Relaxed structures from a DFT study of interstitial O in amorphous InGaZnO4 (cooled at 270 K/ps)

They can include metastable forms and reference structures, such as a clean host or a free molecule. Learned potentials proposed many of the starting structures, and made any amorphous part.

A periodic cell (24 Ga, 24 In, 96 O and 24 Zn atoms), relaxed in r2SCAN:
168
Lattice="12.9061 0 0 0 12.9061 0 0 0 12.9061" pbc="T T T"
Zn 5.623 2.856 0.22
O 2.396 6.731 0.248
O 4.31 4.212 0.441
O 4.177 1.609 0.49
O 6.336 12.326 0.597
Zn 6.938 7.524 0.669
O 10.028 4.202 0.823
Ga 10.632 10.486 0.761
O 11.33 12.162 0.883
O 7.389 2.694 1.036
O 12.079 6.071 0.958
Zn 10.45 2.349 1.31
O 8.889 10.639 1.332
O 4.997 7.304 1.441
Zn 0.818 2.116 1.458
In 7.95 4.649 1.468
In 3.11 8.437 1.52
O 11.524 9.092 1.529
O 1.533 10.055 1.57
O 1.765 3.976 1.707
In 1.04 5.909 1.724
O 4.054 12.212 1.991
O 9.596 0.927 2.296
Ga 4.205 1.252 2.347
Zn 10.848 5.415 2.311
O 8.102 7.828 2.287
In 1.979 12.056 2.272
Zn 7.753 1.322 2.428
O 2.233 1.251 2.534
O 12.088 1.897 2.479
Zn 5.942 11.889 2.496
Ga 11.206 0.033 2.699
Ga 8.271 9.617 2.709
O 1.457 7.591 2.906
In 0.076 9.28 3.009
O 6.52 10.163 2.992
O 12.83 11.796 2.96
O 4.402 2.951 3.103
O 6.514 5.28 3.059
O 9.116 5.321 3.079
Ga 5.111 6.523 3.115
Ga 2.932 4.012 3.213
O 5.978 0.774 3.273
O 12.361 5.035 3.579
O 3.822 8.666 3.575
O 3.524 5.75 3.675
Ga 7.894 6.64 3.738
O 7.747 2.587 3.998
Zn 5.998 3.64 3.96
O 11.694 7.8 3.98
O 9.393 10.069 4.14
Ga 5.494 9.233 4.216
O 6.174 7.498 4.319
In 12.661 3.105 4.41
O 2.364 12.25 4.397
O 1.838 3.35 4.49
Zn 2.125 1.419 4.618
O 10.786 12.462 4.572
In 2.615 7.441 4.822
Ga 10.285 8.614 4.822
Ga 12.346 6.337 4.909
O 9.007 7.333 5.038
O 0.599 9.765 5.014
In 0.32 11.983 4.997
Ga 6.755 1.271 5.195
O 0.175 1.186 5.304
Ga 8.95 3.204 5.255
O 7.698 12.529 5.336
O 10.761 2.908 5.459
Ga 9.313 11.62 5.46
O 5.184 10.303 5.636
O 5.72 2.921 5.749
O 1.088 6.347 5.762
O 8.29 4.783 5.921
In 3.803 12.04 5.867
Zn 11.18 0.983 5.983
O 5.461 0.309 6.298
Ga 9.421 6.113 6.428
O 11.26 6.078 6.354
O 10.996 9.213 6.423
O 2.775 1.139 6.497
O 8.187 2.066 6.523
Ga 12.73 9.789 6.707
O 0.352 3.66 6.78
O 8.391 10.636 6.844
Zn 4.414 2.063 6.878
O 3.205 7.755 6.867
O 12.649 11.612 6.945
Zn 6.649 4.106 7.03
O 2.751 10.756 7.024
Ga 6.858 11.868 7.006
O 10.055 12.771 7.176
Ga 1.292 5.133 7.251
O 5.788 5.78 7.267
Zn 11.438 3.46 7.417
In 4.371 9.483 7.486
In 1.167 1.696 7.709
O 8.859 7.296 7.706
Ga 8.817 1.022 7.891
In 9.559 9.287 7.945
O 11.992 1.623 7.954
O 2.939 4.835 7.993
Zn 7.035 6.98 7.98
Zn 1.678 7.772 8.144
O 5.625 11.088 8.124
O 10.254 4.713 8.278
O 0.609 9.359 8.331
Zn 11.549 6.344 8.364
O 7.271 0.255 8.493
O 0.544 6.174 8.633
In 4.306 6.384 8.565
O 4.467 2.514 8.738
O 5.561 8.194 8.656
Zn 1.929 11.109 8.707
In 11.753 12.54 8.652
O 7.218 3.638 8.872
O 1.07 12.77 9.131
Ga 9.017 3.756 9.217
O 9.548 1.989 9.279
O 10.964 7.942 9.254
O 10.873 10.704 9.279
O 1.733 2.643 9.478
Ga 3.275 3.752 9.529
In 6.07 1.605 9.612
O 2.787 7.461 9.748
O 3.493 10.355 9.655
O 8.55 9.244 9.803
Ga 5.052 11.386 9.823
O 7.519 6.593 9.972
Zn 9.345 7.231 10.17
In 12.359 9.317 10.15
O 4.643 4.98 10.26
O 4.838 0.116 10.626
Zn 10.988 2.096 10.603
In 6.651 8.504 10.567
In 6.731 4.814 10.738
Ga 9.629 10.438 10.66
O 11.77 0.321 10.751
Zn 0.621 3.334 10.915
Zn 3.708 8.858 10.864
O 11.713 3.857 10.998
O 8.873 4.135 11.048
In 1.555 6.453 11.073
O 5.964 10.46 11.089
In 0.933 0.165 11.226
O 2.17 4.503 11.222
O 0.612 10.779 11.191
O 6.509 2.662 11.354
O 5.022 7.586 11.464
O 0.185 7.889 11.507
O 8.927 11.847 11.521
O 10.165 6.526 11.784
O 10.767 9.66 11.937
Ga 10.411 4.729 11.975
Zn 8.253 2.386 12.112
Zn 10.421 12.864 12.241
O 10.008 1.808 12.35
O 1.13 2.026 12.406
O 7.662 8.803 12.416
In 4.474 6.03 12.589
O 3.281 9.539 12.626
Ga 1.713 10.443 12.588
In 7.408 10.852 12.631
O 2.239 12.259 12.736
In 4.413 12.57 12.674
O 6.862 5.617 12.849
In 11.456 7.739 12.814
Zn 2.749 3.229 12.857

A periodic cell (24 Ga, 24 In, 97 O and 24 Zn atoms), relaxed in r2SCAN:
169
Lattice="12.9061 0 0 0 12.9061 0 0 0 12.9061" pbc="T T T"
Zn 2.809 3.188 0.06
Zn 5.683 2.891 0.22
O 2.37 6.745 0.187
O 4.229 1.638 0.491
O 4.335 4.224 0.456
Zn 6.866 7.499 0.611
O 6.362 12.345 0.601
O 10.053 4.207 0.838
Ga 10.654 10.511 0.808
O 0.913 10.774 0.84
O 7.442 2.674 1.024
O 12.061 6.091 1.016
O 11.304 12.19 0.97
Zn 10.429 2.338 1.297
O 8.888 10.632 1.347
O 4.953 7.244 1.406
In 3.132 8.415 1.423
Zn 0.774 2.17 1.515
In 7.969 4.641 1.453
O 11.465 9.081 1.615
In 1.054 5.904 1.665
O 1.774 3.99 1.762
O 3.94 12.196 1.841
O 1.581 9.941 1.893
O 9.584 0.974 2.339
Ga 4.196 1.244 2.332
O 8.046 7.745 2.253
Zn 7.713 1.29 2.42
Zn 10.842 5.387 2.363
Zn 5.833 11.843 2.443
In 1.912 12.111 2.35
O 2.227 1.284 2.549
O 12.076 1.911 2.558
Ga 8.182 9.536 2.614
Ga 11.181 0.041 2.746
O 6.445 10.124 2.938
O 1.406 7.494 2.953
O 4.364 2.933 3.142
O 6.486 5.245 3.05
O 9.09 5.269 3.099
Ga 5.078 6.489 3.084
In 12.893 9.115 3.114
O 12.832 11.924 3.126
O 5.902 0.725 3.239
Ga 2.902 4.001 3.283
O 3.765 8.635 3.506
O 12.303 4.951 3.656
O 3.522 5.718 3.727
Ga 7.838 6.582 3.727
O 7.698 2.528 4.026
Zn 5.971 3.623 3.971
O 11.605 7.681 4.021
O 9.266 9.934 4.094
Ga 5.419 9.209 4.181
O 6.119 7.482 4.288
In 12.62 3.033 4.464
O 1.794 3.323 4.545
O 2.441 12.299 4.453
O 10.612 12.391 4.543
Zn 2.165 1.431 4.67
In 2.6 7.408 4.806
Ga 10.173 8.504 4.819
Ga 12.325 6.252 4.962
O 0.601 9.696 5.026
O 8.919 7.23 5.061
In 0.464 11.94 5.126
Ga 6.727 1.258 5.223
Ga 8.921 3.138 5.28
Ga 9.163 11.466 5.271
O 7.615 12.473 5.285
O 0.124 1.147 5.524
O 10.73 2.818 5.524
O 5.085 10.262 5.606
O 5.705 2.932 5.772
O 1.069 6.332 5.826
Zn 11.065 0.841 5.886
O 8.281 4.714 5.957
In 3.823 12.05 5.993
O 5.465 0.345 6.366
O 11.234 6.051 6.404
O 10.895 9.156 6.376
O 2.783 1.192 6.54
O 8.177 1.979 6.539
Ga 9.388 6.057 6.488
Ga 12.623 9.703 6.662
O 0.322 3.65 6.832
O 3.24 7.71 6.834
O 8.432 10.681 6.841
Zn 4.405 2.116 6.931
O 12.536 11.517 6.932
Zn 6.639 4.116 7.038
Ga 6.905 11.909 7.034
O 2.703 10.758 7.089
Ga 1.275 5.113 7.299
O 5.775 5.785 7.264
O 10.186 12.879 7.354
Zn 11.386 3.401 7.451
In 4.35 9.469 7.497
In 1.118 1.746 7.705
O 8.819 7.311 7.694
Ga 8.858 1.032 7.968
Zn 7.01 6.997 7.994
In 9.541 9.291 7.965
O 2.904 4.777 8.067
Zn 1.7 7.731 8.059
O 5.656 11.065 8.066
O 0.51 9.173 8.205
O 10.194 4.704 8.266
O 12.01 1.826 8.431
Zn 11.537 6.285 8.396
O 7.309 0.228 8.514
In 4.301 6.363 8.559
O 0.54 6.13 8.716
O 5.548 8.19 8.682
In 11.837 12.536 8.699
O 4.476 2.555 8.796
Zn 1.888 11.003 8.834
O 7.202 3.658 8.881
O 1.116 12.816 8.9
O 10.909 7.879 9.246
Ga 8.999 3.767 9.263
O 10.899 10.679 9.275
O 9.424 1.988 9.432
In 6.152 1.67 9.585
Ga 3.286 3.744 9.627
O 3.611 10.341 9.64
O 1.765 2.497 9.682
O 2.806 7.481 9.703
O 8.582 9.277 9.847
Ga 5.139 11.414 9.776
O 7.508 6.622 9.99
In 12.341 9.207 10.062
Zn 9.327 7.235 10.232
O 4.672 5.021 10.308
Zn 11.145 2.098 10.416
O 4.987 0.163 10.536
In 6.666 8.542 10.58
O 0.861 10.607 10.601
Ga 9.7 10.462 10.689
O 11.996 0.329 10.803
In 6.762 4.836 10.783
In 1.227 0.664 10.878
In 1.489 6.474 10.942
Zn 3.747 8.85 10.85
Zn 0.62 3.503 11.04
O 11.718 3.941 10.959
O 8.877 4.19 11.073
O 6.046 10.522 11.072
O 2.23 4.572 11.178
O 6.571 2.675 11.367
O 5.052 7.641 11.544
O 0.112 7.833 11.491
O 9.055 11.887 11.568
O 10.136 6.547 11.852
Ga 10.424 4.744 11.997
O 10.842 9.698 11.98
O 2.485 12.405 12.046
Zn 8.345 2.359 12.068
Ga 1.858 10.667 12.097
Zn 10.621 0.014 12.22
O 10.132 1.855 12.297
O 7.655 8.827 12.448
O 1.172 2.186 12.493
In 4.398 5.997 12.489
O 3.224 9.591 12.597
In 7.479 10.903 12.614
In 4.512 12.644 12.57
O 6.862 5.594 12.852
In 11.441 7.76 12.859

A periodic cell (24 Ga, 24 In, 97 O and 24 Zn atoms), relaxed in HSE06:
169
Lattice="12.9061 0 0 0 12.9061 0 0 0 12.9061" pbc="T T T"
Zn 5.721 2.915 0.222
Zn 2.868 3.097 0.168
O 2.405 6.87 0.324
O 4.349 4.231 0.362
O 4.291 1.623 0.521
Zn 6.891 7.425 0.584
O 6.319 12.258 0.566
O 10.096 4.213 0.847
Ga 10.643 10.477 0.808
O 1.007 10.729 0.891
O 7.473 2.675 1.032
O 11.277 12.158 0.983
O 12.126 6.123 1.059
Zn 10.453 2.341 1.303
O 5.007 7.211 1.344
In 3.313 8.513 1.323
O 8.873 10.58 1.321
In 8.02 4.629 1.456
Zn 0.785 2.202 1.576
O 11.517 9.077 1.593
In 1.124 5.959 1.686
O 1.797 4.019 1.776
O 1.606 9.847 1.893
O 3.923 12.187 1.853
O 8.038 7.742 2.24
O 9.6 0.977 2.352
Ga 4.221 1.225 2.356
Zn 7.735 1.311 2.445
Zn 10.878 5.402 2.376
Zn 5.826 11.829 2.421
In 1.917 12.112 2.369
O 2.256 1.285 2.558
O 12.073 1.937 2.568
Ga 8.147 9.525 2.604
Ga 11.184 0.044 2.744
O 6.413 10.104 2.925
O 6.503 5.223 3.036
Ga 5.093 6.457 3.012
O 4.376 2.929 3.136
O 9.103 5.295 3.085
In 12.894 9.052 3.127
O 12.851 12.01 3.103
O 5.918 0.709 3.226
O 1.226 7.345 3.216
Ga 2.902 3.972 3.299
O 3.743 8.586 3.427
O 12.255 4.931 3.725
O 3.555 5.684 3.697
Ga 7.827 6.581 3.697
Zn 5.978 3.62 3.984
O 11.537 7.701 4.038
O 7.704 2.514 4.061
Ga 5.379 9.174 4.146
O 9.213 9.939 4.09
O 6.086 7.46 4.243
In 12.595 3.034 4.491
O 1.775 3.319 4.546
O 2.415 12.298 4.472
O 10.612 12.364 4.553
Zn 2.128 1.425 4.702
In 2.65 7.318 4.779
Ga 10.121 8.521 4.83
Ga 12.355 6.3 4.943
O 0.473 9.783 5.007
O 8.856 7.254 5.053
In 0.417 11.963 5.106
Ga 6.724 1.259 5.244
Ga 8.918 3.119 5.324
Ga 9.148 11.452 5.271
O 7.62 12.487 5.313
O 0.105 1.155 5.51
O 10.718 2.79 5.559
O 5.028 10.228 5.561
O 5.705 2.921 5.785
Zn 11.055 0.815 5.904
O 1.07 6.355 5.891
O 8.289 4.702 5.972
In 3.807 12.02 5.982
O 5.437 0.328 6.338
Ga 9.374 6.076 6.435
O 11.215 6.09 6.371
O 10.823 9.215 6.377
O 2.758 1.189 6.569
O 8.161 1.973 6.575
Ga 12.544 9.765 6.661
O 3.289 7.713 6.751
Zn 4.404 2.08 6.935
O 0.333 3.618 6.855
O 8.428 10.699 6.862
O 12.552 11.572 6.955
Ga 6.916 11.929 7.049
Zn 6.637 4.111 7.055
O 2.716 10.735 7.102
Ga 1.256 5.094 7.293
O 5.771 5.778 7.278
O 10.191 12.902 7.406
Zn 11.394 3.373 7.474
In 4.372 9.466 7.471
O 8.817 7.301 7.676
In 1.136 1.753 7.758
Zn 1.697 7.785 7.87
Ga 8.853 1.04 8.005
Zn 7.016 6.979 8.014
In 9.503 9.279 7.982
O 5.643 11.08 8.032
O 2.874 4.803 8.09
O 0.443 9.136 8.153
O 10.22 4.684 8.278
Zn 11.455 6.324 8.347
O 7.287 0.251 8.53
O 12.044 1.82 8.47
In 4.295 6.372 8.539
O 0.468 6.129 8.66
O 5.542 8.19 8.662
In 11.846 12.553 8.729
O 4.479 2.554 8.794
Zn 1.927 11.047 8.844
O 7.21 3.675 8.904
O 1.135 12.839 8.947
Ga 9.004 3.781 9.27
O 10.884 7.899 9.263
O 10.914 10.692 9.29
O 9.44 2.007 9.445
In 6.133 1.677 9.611
Ga 3.303 3.76 9.623
O 2.761 7.509 9.572
O 3.633 10.365 9.628
O 1.795 2.53 9.742
Ga 5.163 11.415 9.758
O 8.582 9.27 9.864
O 7.506 6.628 10.009
In 12.344 9.218 10.035
O 4.677 5.016 10.278
Zn 9.318 7.271 10.31
Zn 11.159 2.116 10.446
O 4.99 0.149 10.548
In 1.327 6.449 10.611
In 6.625 8.52 10.577
O 0.898 10.565 10.596
Ga 9.719 10.444 10.694
O 12.016 0.339 10.828
In 6.764 4.844 10.805
Zn 3.688 8.84 10.785
In 1.224 0.701 10.906
O 11.77 3.941 11.014
O 6.112 10.514 10.999
O 8.906 4.202 11.076
Zn 0.683 3.539 11.161
O 2.228 4.72 11.164
O 6.591 2.679 11.364
O 0.139 7.825 11.436
O 4.968 7.605 11.478
O 9.066 11.856 11.58
O 10.193 6.551 11.874
Ga 10.446 4.746 12.006
O 10.852 9.673 11.982
Zn 8.368 2.38 12.067
Ga 1.87 10.691 12.101
O 2.459 12.438 12.066
Zn 10.62 0.004 12.234
O 10.145 1.847 12.31
In 4.202 5.989 12.385
O 7.602 8.795 12.427
O 1.212 2.196 12.541
O 3.321 9.704 12.544
In 7.479 10.866 12.582
In 4.492 12.635 12.571
O 6.949 5.542 12.845
In 11.521 7.752 12.853

A periodic cell (24 Ga, 24 In, 96 O and 24 Zn atoms), relaxed in HSE06:
168
Lattice="12.9061 0 0 0 12.9061 0 0 0 12.9061" pbc="T T T"
Zn 5.629 2.868 0.203
O 2.407 6.733 0.253
O 4.318 4.225 0.406
O 4.193 1.618 0.497
O 6.301 12.27 0.576
Zn 6.947 7.529 0.663
O 10.028 4.202 0.811
Ga 10.62 10.463 0.768
O 11.294 12.142 0.894
O 7.394 2.712 1.032
O 12.098 6.084 0.965
Zn 10.453 2.344 1.295
O 8.875 10.613 1.326
O 4.992 7.304 1.449
Zn 0.835 2.113 1.458
In 7.95 4.661 1.451
In 3.108 8.432 1.534
O 11.554 9.088 1.519
O 1.546 10.07 1.602
O 1.777 3.992 1.707
In 1.053 5.912 1.703
O 4.041 12.229 1.996
O 9.603 0.939 2.308
Ga 4.208 1.258 2.35
Zn 10.853 5.406 2.297
O 8.079 7.849 2.285
In 1.986 12.061 2.309
Zn 7.763 1.35 2.439
O 2.241 1.251 2.544
O 12.089 1.915 2.458
Zn 5.926 11.888 2.482
Ga 11.203 0.038 2.698
Ga 8.254 9.63 2.723
O 1.466 7.574 2.9
O 12.836 11.851 2.948
O 9.103 5.351 3.034
In 0.088 9.254 3.01
O 6.51 10.172 3.019
O 4.395 2.952 3.111
O 6.515 5.275 3.054
Ga 5.118 6.513 3.112
Ga 2.923 4.002 3.224
O 5.986 0.777 3.265
O 12.329 5.019 3.591
O 3.817 8.637 3.578
O 3.539 5.734 3.685
Ga 7.892 6.65 3.715
O 7.749 2.583 4.022
Zn 5.999 3.633 3.964
O 11.702 7.806 3.993
Ga 5.482 9.22 4.216
O 9.379 10.063 4.15
O 6.174 7.494 4.31
In 12.633 3.086 4.376
O 2.353 12.251 4.42
O 1.803 3.349 4.473
Zn 2.101 1.424 4.64
O 10.773 12.451 4.575
In 2.638 7.393 4.821
Ga 10.288 8.618 4.825
Ga 12.341 6.327 4.904
O 9.015 7.329 5.01
O 0.547 9.805 4.997
In 0.295 11.993 4.983
Ga 6.75 1.267 5.202
O 0.149 1.187 5.264
Ga 8.949 3.188 5.284
O 7.693 12.53 5.366
O 10.758 2.897 5.464
Ga 9.306 11.618 5.47
O 5.151 10.282 5.631
O 1.092 6.33 5.735
O 5.723 2.911 5.756
O 8.309 4.775 5.934
In 3.793 12.028 5.873
Zn 11.183 0.971 5.997
O 5.443 0.296 6.283
O 11.252 6.083 6.345
Ga 9.418 6.127 6.406
O 10.988 9.22 6.428
O 2.754 1.142 6.514
O 8.184 2.053 6.536
Ga 12.713 9.813 6.707
O 0.372 3.647 6.805
Zn 4.413 2.039 6.88
O 3.202 7.758 6.855
O 8.399 10.644 6.862
O 12.648 11.632 6.941
Zn 6.642 4.117 7.031
O 2.766 10.753 7.042
Ga 6.863 11.877 7.025
Ga 1.294 5.134 7.24
O 10.055 12.775 7.199
O 5.785 5.793 7.268
Zn 11.453 3.455 7.409
In 4.375 9.479 7.477
In 1.175 1.708 7.739
O 8.851 7.307 7.675
Ga 8.816 1.021 7.905
In 9.558 9.28 7.948
O 12.011 1.605 7.952
O 2.942 4.849 7.984
Zn 7.032 6.992 7.981
Zn 1.676 7.781 8.142
O 5.617 11.092 8.117
O 10.284 4.705 8.298
O 0.598 9.368 8.324
Zn 11.546 6.353 8.356
O 7.26 0.269 8.502
O 0.545 6.191 8.592
In 4.302 6.39 8.554
O 4.481 2.51 8.737
O 5.546 8.198 8.655
Zn 1.937 11.115 8.715
In 11.762 12.538 8.658
O 7.233 3.663 8.871
Ga 9.027 3.766 9.213
O 1.071 12.769 9.157
O 9.549 2 9.275
O 10.96 7.95 9.255
O 10.888 10.705 9.292
O 1.757 2.657 9.482
Ga 3.289 3.762 9.507
In 6.061 1.601 9.623
O 2.791 7.465 9.743
O 3.494 10.371 9.676
O 8.558 9.239 9.801
Ga 5.058 11.381 9.822
O 7.522 6.599 9.97
In 12.365 9.313 10.146
O 4.649 4.983 10.229
Zn 9.348 7.245 10.198
O 4.86 0.106 10.634
Zn 10.973 2.087 10.614
In 6.65 8.496 10.558
In 6.727 4.821 10.713
Ga 9.643 10.419 10.662
O 11.774 0.317 10.755
Zn 0.637 3.334 10.924
Zn 3.716 8.864 10.869
O 11.721 3.835 11.023
O 8.877 4.146 11.043
In 1.591 6.471 11.087
O 5.982 10.443 11.06
In 0.922 0.143 11.241
O 2.162 4.525 11.221
O 0.596 10.762 11.228
O 6.512 2.675 11.336
O 5.026 7.58 11.459
O 0.182 7.868 11.481
O 8.931 11.816 11.523
O 10.19 6.523 11.79
O 10.764 9.64 11.945
Ga 10.417 4.726 11.969
Zn 8.255 2.416 12.107
Zn 10.415 12.851 12.24
O 9.992 1.791 12.348
O 1.144 2.012 12.403
O 7.654 8.799 12.397
In 4.495 6.05 12.609
O 3.251 9.503 12.641
Ga 1.715 10.447 12.613
In 7.406 10.837 12.61
O 2.254 12.253 12.718
In 4.402 12.594 12.675
Zn 2.749 3.251 12.846
O 6.866 5.618 12.839
In 11.481 7.735 12.805

A periodic cell (24 Ga, 24 In, 97 O and 24 Zn atoms, charge -1, net moment 1 μB), relaxed in r2SCAN:
169
Lattice="12.9061 0 0 0 12.9061 0 0 0 12.9061" pbc="T T T"
Zn 2.795 3.203 0.039
Zn 5.665 2.879 0.203
O 2.37 6.732 0.227
O 4.214 1.634 0.461
O 4.332 4.223 0.45
Zn 6.882 7.508 0.632
O 6.401 12.353 0.609
O 0.698 11.071 0.693
O 10.021 4.201 0.824
Ga 10.723 10.512 0.82
O 7.423 2.671 1.009
O 12.056 6.054 1.002
O 11.241 12.233 0.98
Zn 10.418 2.333 1.288
O 8.93 10.593 1.331
O 4.962 7.282 1.416
Zn 0.769 2.132 1.502
In 7.931 4.636 1.456
In 3.11 8.445 1.473
O 11.529 9.08 1.623
In 1.04 5.873 1.694
O 1.78 3.964 1.754
O 3.968 12.199 1.807
O 8.085 7.73 2.242
Ga 4.162 1.201 2.301
O 1.883 9.925 2.28
In 1.875 12.016 2.273
O 9.566 0.997 2.356
Zn 7.691 1.284 2.409
Zn 10.833 5.35 2.352
Zn 5.831 11.822 2.439
O 2.195 1.211 2.498
O 12.062 1.925 2.55
Ga 8.208 9.523 2.607
Ga 11.162 0.048 2.772
O 6.462 5.279 3.034
O 1.433 7.404 3.008
O 6.468 10.109 2.958
O 4.351 2.876 3.129
O 9.083 5.223 3.096
Ga 5.069 6.591 3.149
In 0.12 9.163 3.089
O 5.904 0.705 3.248
O 12.775 11.921 3.164
Ga 2.916 3.979 3.271
O 3.939 8.383 3.595
O 12.295 4.954 3.654
Ga 7.874 6.566 3.729
O 3.587 5.643 3.79
Zn 5.937 3.653 3.945
O 7.671 2.546 4.007
O 11.691 7.737 4.017
O 9.266 9.93 4.098
Ga 5.509 9.186 4.256
O 6.253 7.476 4.353
O 2.458 12.311 4.426
In 12.611 3.029 4.459
O 1.785 3.292 4.511
Zn 2.157 1.404 4.622
O 10.547 12.419 4.55
Ga 10.235 8.525 4.794
Ga 12.342 6.275 4.946
In 2.622 7.317 4.854
O 9.033 7.2 5.007
O 0.616 9.705 5.066
In 0.503 11.924 5.13
Ga 6.693 1.257 5.183
Ga 8.906 3.143 5.255
Ga 9.136 11.462 5.269
O 7.59 12.474 5.287
O 0.114 1.14 5.525
O 10.717 2.819 5.514
O 5.08 10.266 5.624
O 5.686 2.944 5.749
O 1.071 6.297 5.845
Zn 11.069 0.827 5.889
O 8.281 4.73 5.939
In 3.813 12.064 5.979
O 5.452 0.357 6.369
O 11.261 6.056 6.401
O 10.887 9.171 6.382
O 2.773 1.204 6.518
O 8.162 1.992 6.521
Ga 9.413 6.06 6.472
Ga 12.616 9.714 6.67
O 0.314 3.638 6.818
O 8.419 10.687 6.842
Zn 4.389 2.134 6.917
O 3.234 7.704 6.88
O 12.528 11.532 6.932
Zn 6.634 4.125 7.01
Ga 6.897 11.927 7.035
O 2.696 10.787 7.095
Ga 1.256 5.095 7.322
O 5.756 5.782 7.271
Zn 11.373 3.4 7.435
O 10.182 12.889 7.368
In 4.331 9.485 7.523
O 8.799 7.322 7.649
In 1.105 1.741 7.682
Ga 8.855 1.056 7.949
Zn 7.002 6.996 7.98
In 9.525 9.289 7.961
O 2.898 4.781 8.067
Zn 1.676 7.708 8.088
O 5.683 11.058 8.08
O 10.184 4.715 8.244
O 0.486 9.146 8.202
O 11.999 1.837 8.435
Zn 11.534 6.291 8.4
O 7.313 0.246 8.502
In 4.289 6.378 8.573
O 0.525 6.108 8.73
O 5.553 8.193 8.676
In 11.836 12.533 8.703
O 4.467 2.557 8.787
Zn 1.894 11.015 8.85
O 7.195 3.674 8.863
O 1.111 12.83 8.89
Ga 8.991 3.788 9.252
O 10.88 7.873 9.254
O 10.892 10.671 9.271
O 9.41 2.009 9.423
In 6.158 1.69 9.563
Ga 3.282 3.75 9.623
O 3.637 10.326 9.605
O 1.754 2.513 9.661
O 2.788 7.486 9.725
Ga 5.15 11.419 9.78
O 8.565 9.283 9.851
O 7.499 6.635 9.986
In 12.335 9.193 10.06
O 4.661 5.026 10.304
Zn 9.307 7.256 10.267
Zn 11.137 2.102 10.403
O 5.043 0.173 10.528
In 6.632 8.551 10.58
O 0.87 10.583 10.556
Ga 9.704 10.455 10.69
O 11.995 0.332 10.799
In 6.744 4.848 10.77
In 1.238 0.681 10.866
Zn 3.687 8.886 10.885
Zn 0.602 3.514 11.017
O 11.699 3.948 10.952
In 1.531 6.488 11.026
O 8.867 4.214 11.06
O 6.012 10.53 11.115
O 2.221 4.559 11.189
O 6.566 2.695 11.351
O 5.01 7.656 11.531
O 0.087 7.806 11.488
O 9.048 11.89 11.543
O 10.116 6.561 11.882
O 2.565 12.389 11.901
Ga 10.413 4.756 11.996
O 10.851 9.699 11.982
Zn 8.337 2.377 12.058
Ga 1.756 10.725 12.137
Zn 10.608 0.017 12.201
O 10.118 1.859 12.284
O 7.644 8.822 12.437
O 1.155 2.186 12.473
In 4.432 6.026 12.551
O 3.088 9.575 12.598
In 7.502 10.9 12.62
In 4.541 12.633 12.556
O 6.846 5.61 12.844
In 11.448 7.756 12.883
